Relaxed surfaces of ScSbS3 (P21/m)

Miller indices refer to the conventional cell with roughly a = 6.8 Å, b = 3.8 Å, c = 9.9 Å, beta = 90.4°. A slab's termination, or an adsorbate's site, needn't be the most stable one. Unless it was free, the lattice is the bulk crystal's, which may come from another functional.

A (001) slab (12 S, 4 Sb and 4 Sc atoms), relaxed in r2SCAN+D4:
20
Lattice="3.7466 0 0 0 6.815 0 0 0 30.1747" pbc="T T F"
S 2.81 4.094 7.433
S 0.937 0.665 7.504
Sb 0.937 2.872 8.681
Sc 2.81 6.365 8.887
S 0.937 5.364 10.392
S 2.81 1.447 10.623
Sc 0.937 0.446 12.13
Sb 2.81 3.937 12.323
S 2.81 6.141 13.508
S 0.937 2.716 13.57
S 2.81 4.013 16.605
S 0.937 0.587 16.667
Sb 0.937 2.791 17.852
Sc 2.81 6.282 18.045
S 0.937 5.281 19.552
S 2.81 1.364 19.783
Sc 0.937 0.364 21.287
Sb 2.81 3.856 21.493
S 0.937 2.634 22.742
S 2.81 6.063 22.671
